Relaxed structures: BaInSnH

In BaInSnH, a fraction x of the In atoms was replaced by Al. Every composition used one cell of 16 atoms with 4 of these sites, and the atoms and the lattice relaxed.

BaInSnH (P3m1), relaxed in PBEsol (VASP):
{"group": "P3m1", "cell": {"a": 4.744, "c": 5.218}, "sites": [["Ba", "1b", "1/3", "2/3", 0.0231], ["H", "1c", "2/3", "1/3", 0.0862], ["In", "1c", "2/3", "1/3", 0.4569], ["Sn", "1a", 0, 0, 0.595]]}

Ba4AlIn3Sn4H4 (P3m1), relaxed in PBEsol (VASP):
{"group": "P3m1", "cell": {"a": 9.396, "c": 5.212}, "sites": [["Al", "1c", "2/3", "1/3", 0.4429], ["Ba", "1b", "1/3", "2/3", 0.0096], ["Ba", "3d", 0.3342, 0.1671, 0.0279], ["H", "1c", "2/3", "1/3", 0.1104], ["H", "3d", 0.1674, 0.3347, 0.0891], ["In", "3d", 0.1677, 0.3355, 0.4614], ["Sn", "1a", 0, 0, 0.595], ["Sn", "3d", 0.5062, 0.0125, 0.584]]}

Ba4AlIn3Sn4H4 (P3m1), relaxed in r2SCAN (VASP):
{"group": "P3m1", "cell": {"a": 9.455, "c": 5.421}, "sites": [["Al", "1c", "2/3", "1/3", 0.4415], ["Ba", "1b", "1/3", "2/3", 0.0051], ["Ba", "3d", 0.3338, 0.1669, 0.024], ["H", "1c", "2/3", "1/3", 0.1262], ["H", "3d", 0.1676, 0.3352, 0.1009], ["In", "3d", 0.1677, 0.3355, 0.4578], ["Sn", "1a", 0, 0, 0.5878], ["Sn", "3d", 0.5064, 0.0128, 0.5787]]}

Ba2AlInSn2H2 (Pm), relaxed in HSE06 (VASP):
{"group": "Pm", "cell": {"a": 5.391, "b": 4.672, "c": 8.099, "beta": 90.02}, "sites": [["Al", "1b", 0.5557, 0.5, 0.8317], ["Ba", "1a", 0.9706, 0, 0.9994], ["Ba", "1b", 0.9886, 0.5, 0.5011], ["H", "1a", 0.8988, 0, 0.3348], ["H", "1b", 0.8744, 0.5, 0.8315], ["In", "1a", 0.5381, 0, 0.3352], ["Sn", "1a", 0.4302, 0, 0.6791], ["Sn", "1b", 0.4212, 0.5, 0.1538]]}

Ba2AlInSn2H2 (Pm), relaxed in PBEsol (VASP):
{"group": "Pm", "cell": {"a": 5.198, "b": 4.653, "c": 8.064, "beta": 90.0}, "sites": [["Al", "1b", 0.5522, 0.5, 0.8316], ["Ba", "1a", 0.9689, 0, 0.9993], ["Ba", "1b", 0.9852, 0.5, 0.5012], ["H", "1a", 0.9086, 0, 0.3345], ["H", "1b", 0.886, 0.5, 0.8319], ["In", "1a", 0.5343, 0, 0.3352], ["Sn", "1a", 0.4265, 0, 0.6787], ["Sn", "1b", 0.4158, 0.5, 0.1543]]}

Ba2AlInSn2H2 (Pm), relaxed in r2SCAN (VASP):
{"group": "Pm", "cell": {"a": 5.403, "b": 4.68, "c": 8.113, "beta": 90.01}, "sites": [["Al", "1b", 0.5545, 0.5, 0.8317], ["Ba", "1a", 0.9727, 0, 0.9995], ["Ba", "1b", 0.9898, 0.5, 0.5008], ["H", "1a", 0.8979, 0, 0.3348], ["H", "1b", 0.8714, 0.5, 0.8315], ["In", "1a", 0.5389, 0, 0.3352], ["Sn", "1a", 0.4307, 0, 0.6791], ["Sn", "1b", 0.4216, 0.5, 0.154]]}

Ba4Al3InSn4H4 (P3m1), relaxed in PBEsol (VASP):
{"group": "P3m1", "cell": {"a": 9.225, "c": 5.179}, "sites": [["Al", "3d", 0.1674, 0.3349, 0.5476], ["Ba", "1a", 0, 0, 0.9668], ["Ba", "3d", 0.0011, 0.5005, 0.9814], ["H", "1c", "2/3", "1/3", 0.9071], ["H", "3d", 0.1673, 0.3345, 0.8831], ["In", "1c", "2/3", "1/3", 0.5305], ["Sn", "1b", "1/3", "2/3", 0.4362], ["Sn", "3d", 0.3215, 0.1607, 0.4261]]}

Ba4Al3InSn4H4 (P3m1), relaxed in r2SCAN (VASP):
{"group": "P3m1", "cell": {"a": 9.276, "c": 5.38}, "sites": [["Al", "3d", 0.1673, 0.3347, 0.5513], ["Ba", "1a", 0, 0, 0.9703], ["Ba", "3d", 0.0008, 0.5004, 0.9856], ["H", "1c", "2/3", "1/3", 0.8972], ["H", "3d", 0.1674, 0.3347, 0.8699], ["In", "1c", "2/3", "1/3", 0.5356], ["Sn", "1b", "1/3", "2/3", 0.4397], ["Sn", "3d", 0.3211, 0.1605, 0.4307]]}

BaAlSnH (P3m1), relaxed in PBEsol (VASP):
{"group": "P3m1", "cell": {"a": 4.571, "c": 5.155}, "sites": [["Al", "1b", "1/3", "2/3", 0.5434], ["Ba", "1c", "2/3", "1/3", 0.9786], ["H", "1b", "1/3", "2/3", 0.8808], ["Sn", "1a", 0, 0, 0.4359]]}
